Relaxed structures from a DFT study of interstitial vanadium (V, which isn't a vacancy) in SiGe (F-43m)

They can include metastable forms and reference structures, such as a clean host or a free molecule. Learned potentials proposed many of the starting structures, and made any amorphous part.

A periodic cell (Ge128Si128V, net moment 1 μB), relaxed in r2SCAN:
257
Lattice="-11.0935 11.0935 11.0935 11.0935 -11.0935 11.0935 11.0935 11.0935 -11.0935" pbc="T T T"
Si 9.719 9.696 -9.695
Ge 8.328 8.317 -8.317
Si 9.711 6.931 -6.93
Si 9.71 12.468 -6.929
Ge 8.322 5.545 -5.545
Ge 13.869 5.542 -5.542
Ge 5.551 8.322 -5.546
Ge 11.096 8.319 -5.544
Ge 8.316 11.088 -5.547
Si 4.162 4.155 -4.155
Si 9.709 4.158 -4.158
Si 15.261 4.156 -4.155
Si 6.935 6.932 -4.159
Si 12.482 6.932 -4.157
Si 4.161 9.709 -4.162
Si 9.705 9.703 -4.16
Si 6.931 12.478 -4.162
Ge 2.775 2.771 -2.77
Ge 8.322 2.772 -2.772
Ge 13.851 2.775 -2.775
Ge 5.548 5.546 -2.773
Ge 11.094 5.547 -2.771
Ge 2.775 8.323 -2.775
Ge 8.32 8.318 -2.771
Ge 5.546 11.094 -2.773
Ge 11.092 11.092 -2.775
Ge 2.771 13.867 -2.771
Ge 8.318 13.866 -2.776
Ge 5.545 16.639 -2.775
Si 4.16 1.384 -1.384
Si 9.709 1.385 -1.385
Si 15.276 1.416 -1.416
Si 1.392 4.164 -1.388
Si 6.935 4.16 -1.386
Si 12.476 4.164 -1.374
Si 4.163 6.936 -1.388
Si 9.706 6.933 -1.385
Si 1.389 9.71 -1.388
Si 6.934 9.707 -1.387
Si 4.16 12.481 -1.387
Si 1.386 15.254 -1.385
Ge 2.774 -0.002 0.002
Ge 8.319 0 0
Ge 13.86 -0.019 0.019
V 16.642 0.003 -0.002
Ge 19.491 0.003 -0.002
Ge 0.005 2.777 -0.005
Ge 5.547 2.773 -0.001
Ge 11.093 2.77 0.006
Ge 16.642 2.851 -0.003
Ge 2.776 5.549 -0.002
Ge 8.321 5.546 0.002
Ge 13.863 5.555 0.006
Ge 0.002 8.324 -0.002
Ge 5.548 8.321 0
Ge 11.09 8.323 0.001
Ge 2.774 11.095 0
Ge 8.319 11.095 -0.001
Ge -0.002 13.868 0.002
Ge 5.547 13.866 -0.001
Ge 2.776 16.638 0.001
Ge 0.007 19.41 0.006
Si 4.16 -1.389 1.389
Si 9.709 -1.385 1.385
Si 15.193 -1.447 1.447
Si 1.385 1.386 1.385
Si 6.933 1.387 1.386
Si 12.489 1.39 1.393
Si 18.056 1.416 1.364
Si 4.16 4.159 1.384
Si 9.706 4.159 1.391
Si 15.242 4.173 1.398
Si 1.383 6.93 1.383
Si 6.933 6.933 1.387
Si 12.475 6.94 1.39
Si 4.157 9.704 1.386
Si 9.705 9.709 1.387
Si 1.386 12.481 1.387
Si 6.93 12.478 1.386
Si -1.388 15.253 1.391
Si 4.162 15.252 1.387
Si 1.393 18.022 1.39
Ge 2.777 -2.778 2.778
Ge 8.321 -2.771 2.771
Ge 13.822 -2.817 2.817
Ge 0.007 -0.005 2.777
Ge 5.546 0.002 2.773
Ge 11.092 0.005 2.772
Ge 16.621 -0.019 2.78
Ge -2.772 2.775 2.789
Ge 2.772 2.772 2.771
Ge 8.318 2.774 2.776
Ge 13.863 2.781 2.777
Ge -0.005 5.542 2.771
Ge 5.546 5.544 2.77
Ge 11.091 5.55 2.775
Ge 2.768 8.316 2.77
Ge 8.318 8.322 2.774
Ge -0.003 11.093 2.77
Ge 5.544 11.091 2.772
Ge -2.774 13.865 2.776
Ge 2.775 13.866 2.774
Ge 8.317 13.864 2.771
Ge 0.003 16.638 2.775
Si 4.163 -4.163 4.164
Si 9.706 -4.158 4.158
Si 15.262 -4.175 4.175
Si 1.393 -1.389 4.165
Si 6.934 -1.384 4.158
Si 12.465 -1.378 4.175
Si 18.03 -1.392 4.15
Si 4.159 1.387 4.16
Si 9.706 1.389 4.162
Si 15.247 1.39 4.15
Si 1.384 4.158 4.157
Si 6.931 4.16 4.161
Si 12.477 4.165 4.163
Si 18.014 4.164 4.164
Si -1.39 6.932 4.157
Si 4.157 6.929 4.153
Si 9.704 6.936 4.162
Si -4.16 9.707 4.16
Si 1.381 9.704 4.153
Si 6.932 9.709 4.161
Si -1.387 12.478 4.161
Si 4.161 12.479 4.161
Si -4.158 15.253 4.162
Si 1.389 15.251 4.162
Ge 8.319 -5.543 5.544
Ge 5.548 -2.77 5.544
Ge 2.776 0 5.549
Ge 8.319 0.002 5.547
Ge 13.868 0.005 5.547
Ge -0.001 2.771 5.546
Ge 5.545 2.775 5.548
Ge 11.091 2.776 5.548
Ge 16.634 2.77 5.546
Ge -2.776 5.547 5.546
Ge 2.771 5.544 5.544
Ge 8.317 5.547 5.547
Ge 13.865 5.55 5.549
Ge -5.548 8.323 5.549
Ge -0.003 8.319 5.544
Ge 5.541 8.316 5.539
Ge -2.772 11.092 5.548
Ge 2.769 11.088 5.539
Ge 8.324 11.098 5.541
Ge -5.545 13.867 5.547
Ge 0 13.865 5.547
Ge 5.551 13.871 5.541
Ge 13.866 -5.555 5.555
Ge 11.085 -2.773 5.555
Ge 11.088 8.323 5.552
Si 9.713 -6.927 6.927
Si 6.934 -4.154 6.93
Si 12.482 -4.158 6.934
Si 4.162 -1.387 6.935
Si 9.701 -1.384 6.939
Si 1.386 1.385 6.933
Si 6.932 1.388 6.934
Si 12.478 1.389 6.934
Si -1.389 4.158 6.931
Si 4.156 4.16 6.935
Si 9.704 4.163 6.935
Si 15.249 4.159 6.934
Si -4.162 6.933 6.933
Si 1.383 6.931 6.929
Si 6.921 6.93 6.93
Si 12.478 6.936 6.936
Si -6.934 9.709 6.935
Si -1.387 9.703 6.935
Si 4.148 9.696 6.921
Si 9.702 9.715 6.938
Si -4.159 12.48 6.934
Si 1.382 12.468 6.93
Si 6.949 12.496 6.922
Ge 5.549 11.096 8.243
Ge 8.329 -8.311 8.311
Ge 5.551 -5.541 8.316
Ge 11.096 -5.543 8.321
Ge 2.775 -2.774 8.322
Ge 8.317 -2.771 8.323
Ge 5.547 0.001 8.321
Ge 11.092 0.002 8.321
Ge 2.771 2.772 8.32
Ge 8.318 2.776 8.322
Ge -0.002 5.545 8.318
Ge 5.54 5.547 8.324
Ge 11.093 5.547 8.322
Ge -8.322 8.322 8.322
Ge -2.776 8.318 8.32
Ge 2.77 8.317 8.312
Ge 8.321 8.305 8.319
Ge -5.547 11.095 8.321
Ge 0 11.088 8.324
Si 9.718 -9.691 9.691
Si 6.949 -6.922 9.691
Si 4.161 -4.161 9.708
Si 9.71 -4.154 9.706
Si 1.386 -1.387 9.706
Si 6.93 -1.386 9.71
Si -1.388 1.386 9.705
Si 4.16 1.387 9.706
Si 9.706 1.388 9.707
Si -4.161 4.16 9.705
Si 1.385 4.16 9.705
Si 6.931 4.163 9.709
Si -6.934 6.933 9.706
Si -1.388 6.932 9.705
Si 4.154 6.943 9.704
Si 9.71 6.93 9.719
Si -9.708 9.709 9.708
Si -4.16 9.707 9.706
Si 1.396 9.701 9.704
Si 6.962 9.73 9.677
Ge 8.324 -5.541 11.089
Ge 5.544 -2.772 11.096
Ge 2.774 0 11.092
Ge 8.319 0.001 11.093
Ge -0.001 2.773 11.092
Ge 5.546 2.773 11.094
Ge -2.774 5.546 11.092
Ge 2.775 5.546 11.089
Ge 8.316 5.547 11.1
Ge -5.547 8.321 11.092
Ge -0.001 8.322 11.089
Ge 5.527 8.314 11.112
Si 9.702 -6.938 12.473
Si 6.932 -4.161 12.479
Si 4.157 -1.386 12.483
Si 9.705 -1.387 12.478
Si 1.389 1.388 12.477
Si 6.934 1.387 12.48
Si -1.392 4.155 12.478
Si 4.161 4.163 12.478
Si -4.159 6.936 12.477
Si 1.371 6.919 12.471
Si 6.936 6.943 12.486
Ge 5.541 -5.539 13.871
Ge 2.768 -2.77 13.871
Ge 8.318 -2.774 13.865
Ge 0.002 0.002 13.863
Ge 5.548 0 13.866
Ge 2.775 2.775 13.864
Ge -5.545 5.549 13.863
Ge -0.008 5.539 13.867
Ge 5.551 5.546 13.865
Si -1.383 1.388 15.247
Si -4.159 4.164 15.247
Si 4.157 -4.153 15.258
Si 1.383 -1.383 15.257
Si 4.163 1.388 15.251
Si 1.388 4.159 15.252
Ge 2.776 0.002 16.638
Ge 0.003 2.773 16.637
Si 1.392 1.388 18.023
Ge 0.005 0.005 19.41
